Relaxed crystal structures

Cu3PTe2S2 (Pmn21), relaxed in r2SCAN:
{"group": "Pmn2_1", "cell": {"a": 7.691, "b": 6.762, "c": 6.51}, "sites": [["Cu", "2a", 0, 0.1913, 0], ["Cu", "4b", 0.252, 0.3549, 0.4424], ["P", "2a", 0, 0.8063, 0.4935], ["Te", "2a", 0, 0.1571, 0.6063], ["Te", "2a", 0, 0.8294, 0.1116], ["S", "4b", 0.2319, 0.6546, 0.5958]]}

Cu3AsSe2S2 (Pmn21), relaxed in r2SCAN:
{"group": "Pmn2_1", "cell": {"a": 7.525, "b": 6.619, "c": 6.32}, "sites": [["Cu", "2a", 0, 0.1822, 0], ["Cu", "4b", 0.2511, 0.3429, 0.4682], ["As", "2a", 0, 0.8228, 0.4918], ["Se", "2a", 0, 0.163, 0.617], ["Se", "2a", 0, 0.8328, 0.112], ["S", "4b", 0.2475, 0.6559, 0.6109]]}

Ag3PTe2S2 (Pmn21), relaxed in r2SCAN:
{"group": "Pmn2_1", "cell": {"a": 7.969, "b": 7.355, "c": 6.864}, "sites": [["Ag", "2a", 0, 0.1838, 0], ["Ag", "4b", 0.2017, 0.307, 0.3473], ["P", "2a", 0, 0.7821, 0.4081], ["Te", "2a", 0, 0.0825, 0.5676], ["Te", "2a", 0, 0.8082, 0.0486], ["S", "4b", 0.2135, 0.6373, 0.4923]]}

Au3PTe2S2 (Pmn21), no spin, relaxed in r2SCAN:
{"group": "Pmn2_1", "cell": {"a": 8.857, "b": 7.297, "c": 6.596}, "sites": [["Au", "2a", 0, 0.0764, 0], ["Au", "4b", 0.1932, 0.2212, 0.3194], ["P", "2a", 0, 0.765, 0.4599], ["Te", "2a", 0, 0.1011, 0.5841], ["Te", "2a", 0, 0.7262, 0.0888], ["S", "4b", 0.1948, 0.6341, 0.545]]}
